Relaxed surfaces of NdCuO3 (C2/m)

Miller indices refer to the conventional cell with roughly a = 12.6 Å, b = 5.5 Å, c = 3.9 Å, beta = 102.0°. A slab's termination, or an adsorbate's site, needn't be the most stable one. Unless it was free, the lattice is the bulk crystal's, which may come from another functional.

A (111) slab (8 Cu, 8 Nd and 24 O atoms), relaxed in r2SCAN:
40
Lattice="6.7408 0 0 1.5799 6.6846 0 0 0 26.6349" pbc="T T F"
O 3.461 6.3 7.88
O 1.009 2.033 8.231
Cu 2.569 1.15 8.538
O 6.833 4.54 8.562
Nd 7.979 6.654 8.658
O 4.075 0.319 9.107
Cu 1.514 3.566 9.081
Nd 4.614 4.783 9.243
O 3.123 2.698 9.367
O 2.166 4.994 10.015
O 6.354 0.857 10.789
O 5.475 3.276 11.171
Nd 3.991 1.257 11.419
O 4.565 5.689 11.448
Cu 7.015 2.352 11.549
O 1.714 1.445 12.135
Cu 5.964 4.768 12.122
Nd 2.251 5.869 12.214
O 7.475 3.821 12.555
O 6.615 6.241 12.911
O 4.061 2.035 13.724
O 3.201 4.455 14.08
Nd 1.684 2.407 14.421
O 0.641 0.147 14.5
Cu 4.711 3.508 14.513
Cu 3.661 5.925 15.085
Nd 5.105 0.335 15.216
O 6.11 2.587 15.187
O 5.201 5 15.463
O 2.742 0.734 15.846
O 1.768 3.283 16.62
O 7.552 5.579 17.267
Nd 6.062 3.493 17.392
O 5.021 1.273 17.528
Cu 2.42 4.71 17.554
Nd 2.697 1.623 17.976
Cu 6.526 0.442 18.097
O 3.843 3.736 18.073
O 2.926 6.243 18.404
O 0.474 1.976 18.755

A (001) slab (6 Cu, 6 Nd and 18 O atoms), relaxed in r2SCAN:
30
Lattice="5.4547 0 0 -2.7274 6.304 0 0 0 25.6517" pbc="T T F"
O -1.466 4.526 7.846
O 1.466 4.526 7.846
Cu 2.727 5.739 8.17
Nd 2.727 2.636 8.342
O 1.243 0.684 8.758
O 4.212 0.684 8.758
Cu 0 1.756 9.584
Nd 0 5.029 9.653
O 1.283 2.906 10.151
O 4.172 2.906 10.151
O -1.444 5.331 11.629
O 1.444 5.331 11.629
Cu 0 0.196 12.105
Nd 2.727 3.265 12.062
O 1.246 1.341 12.826
O 4.209 1.341 12.826
Cu 0 2.486 13.546
Nd 0 5.721 13.589
O -1.284 3.655 14.023
O 1.284 3.655 14.023
O -1.444 6.08 15.501
O 1.444 6.08 15.501
Nd 2.727 3.958 15.999
Cu 0 0.926 16.067
O 1.243 1.999 16.894
O 4.212 1.999 16.894
Nd 2.727 0.046 17.31
Cu 0 3.247 17.482
O -1.261 4.461 17.806
O 1.261 4.461 17.806

A (111) slab with H added as an adsorbate (6 Cu, 1 H, 6 Nd and 18 O atoms, net moment 1 μB), relaxed in r2SCAN with the first 10 atoms held:
31
Lattice="6.7408 0 0 1.5799 6.6846 0 0 0 23.6562" pbc="T T F"
O 3.461 6.3 6.623
O 1.009 2.033 6.988
Cu 2.57 1.147 7.282
O 6.841 4.541 7.32
Nd 7.99 6.648 7.426
O 4.079 0.314 7.846
Cu 1.518 3.564 7.843
Nd 4.616 4.784 7.988
O 3.123 2.688 8.129
O 2.18 4.988 8.774
O 6.384 0.861 9.544
O 5.476 3.276 9.917
Nd 3.99 1.286 10.131
O 4.559 5.698 10.174
Cu 7.028 2.364 10.291
O 1.72 1.478 10.937
Cu 5.957 4.783 10.853
Nd 2.293 5.849 11.017
O 7.48 3.854 11.285
O 6.645 6.283 11.563
O 4.025 2.036 12.49
O 3.136 4.386 12.974
Nd 1.593 2.411 13.099
O 0.599 0.183 13.229
Cu 4.732 3.526 13.348
Nd 5.088 0.412 13.704
O 6.152 2.576 13.921
Cu 3.674 5.989 13.895
O 5.309 5.104 14.098
O 2.8 0.964 14.81
H 2.568 0.863 15.738

A (111) slab with H added as an adsorbate (6 Cu, 1 H, 6 Nd and 18 O atoms, net moment 1 μB), relaxed in r2SCAN with the first 10 atoms held:
31
Lattice="6.7408 0 0 1.5799 6.6846 0 0 0 23.6562" pbc="T T F"
O 3.461 6.3 6.623
O 1.009 2.033 6.988
Cu 2.57 1.147 7.282
O 6.841 4.541 7.32
Nd 7.99 6.648 7.426
O 4.079 0.314 7.846
Cu 1.518 3.564 7.843
Nd 4.616 4.784 7.988
O 3.123 2.688 8.129
O 2.18 4.988 8.774
O 6.336 0.826 9.55
O 5.509 3.31 9.905
Nd 3.984 1.29 10.138
O 4.553 5.738 10.171
Cu 6.998 2.308 10.383
Cu 5.982 4.828 10.875
Nd 2.267 5.793 10.915
O 1.564 1.329 11.258
O 7.513 3.861 11.27
O 6.682 6.344 11.683
O 3.887 2.272 12.349
O 2.946 4.607 13.079
Nd 1.586 2.614 13.211
Cu 4.617 3.686 13.233
Nd 4.766 0.582 13.75
O 6.048 2.652 13.698
O 5.124 5.226 14.064
Cu 3.489 6.05 14.173
O 2.63 1 14.61
O 1.777 6.641 14.66
H 0.449 0.577 15.359

A (111) slab with H added as an adsorbate (6 Cu, 1 H, 6 Nd and 18 O atoms, net moment 1 μB), relaxed in r2SCAN with the first 10 atoms held:
31
Lattice="6.7408 0 0 1.5799 6.6846 0 0 0 23.6562" pbc="T T F"
O 3.461 6.3 6.623
O 1.009 2.033 6.988
Cu 2.57 1.147 7.282
O 6.841 4.541 7.32
Nd 7.99 6.648 7.426
O 4.079 0.314 7.846
Cu 1.518 3.564 7.843
Nd 4.616 4.784 7.988
O 3.123 2.688 8.129
O 2.18 4.988 8.774
O 6.38 0.835 9.571
O 5.521 3.282 9.865
Nd 3.992 1.286 10.111
O 4.544 5.684 10.175
Cu 7.041 2.351 10.306
Cu 5.958 4.78 10.849
O 1.724 1.457 10.976
Nd 2.28 5.842 11.023
O 7.488 3.858 11.285
O 6.582 6.272 11.655
O 4.104 2.179 12.336
Nd 1.673 2.397 13.143
O 3.172 4.488 13.092
O 0.606 0.165 13.256
Cu 4.789 3.571 13.328
Nd 5.054 0.614 13.713
O 6.217 2.622 13.978
Cu 3.655 6.07 13.956
O 5.3 5.143 14.367
O 2.826 0.94 14.572
H 5.369 4.817 15.275

A (111) slab with H added as an adsorbate (6 Cu, 1 H, 6 Nd and 18 O atoms, net moment 1 μB), relaxed in r2SCAN with the first 10 atoms held:
31
Lattice="6.7408 0 0 1.5799 6.6846 0 0 0 23.6562" pbc="T T F"
O 3.461 6.3 6.623
O 1.009 2.033 6.988
Cu 2.57 1.147 7.282
O 6.841 4.541 7.32
Nd 7.99 6.648 7.426
O 4.079 0.314 7.846
Cu 1.518 3.564 7.843
Nd 4.616 4.784 7.988
O 3.123 2.688 8.129
O 2.18 4.988 8.774
O 6.379 0.843 9.556
O 5.501 3.277 9.88
Nd 4.006 1.278 10.127
O 4.551 5.681 10.197
Cu 7.029 2.347 10.301
O 1.736 1.453 10.926
Cu 5.955 4.762 10.857
Nd 2.269 5.846 11.027
O 7.461 3.821 11.315
O 6.62 6.251 11.608
O 4.135 2.11 12.387
O 3.053 4.53 13.044
Nd 1.787 2.383 13.093
O 0.571 0.254 13.272
Cu 4.759 3.638 13.321
Nd 4.974 0.448 13.729
Cu 3.638 6.072 13.892
O 6.249 2.686 14.22
O 5.217 5.222 14.223
O 2.777 0.911 14.564
H 6.253 3.239 15.011

A (111) slab (6 Cu, 6 Nd and 18 O atoms), relaxed in r2SCAN with the first 10 atoms held:
30
Lattice="6.7408 0 0 1.5799 6.6846 0 0 0 23.6562" pbc="T T F"
O 3.461 6.3 6.623
O 1.009 2.033 6.988
Cu 2.57 1.147 7.282
O 6.841 4.541 7.32
Nd 7.99 6.648 7.426
O 4.079 0.314 7.846
Cu 1.518 3.564 7.843
Nd 4.616 4.784 7.988
O 3.123 2.688 8.129
O 2.18 4.988 8.774
O 6.373 0.838 9.56
O 5.504 3.272 9.883
Nd 3.988 1.276 10.135
O 4.557 5.673 10.2
Cu 7.025 2.336 10.308
Cu 5.975 4.759 10.848
O 1.702 1.422 10.955
Nd 2.272 5.82 11.018
O 7.496 3.824 11.273
O 6.628 6.259 11.595
O 4.078 2.109 12.382
O 3.137 4.408 13.026
Nd 1.643 2.312 13.167
O 0.601 0.097 13.311
Cu 4.742 3.532 13.313
Nd 5.011 0.448 13.728
O 6.159 2.555 13.836
Cu 3.69 5.949 13.873
O 5.251 5.064 14.168
O 2.798 0.796 14.532
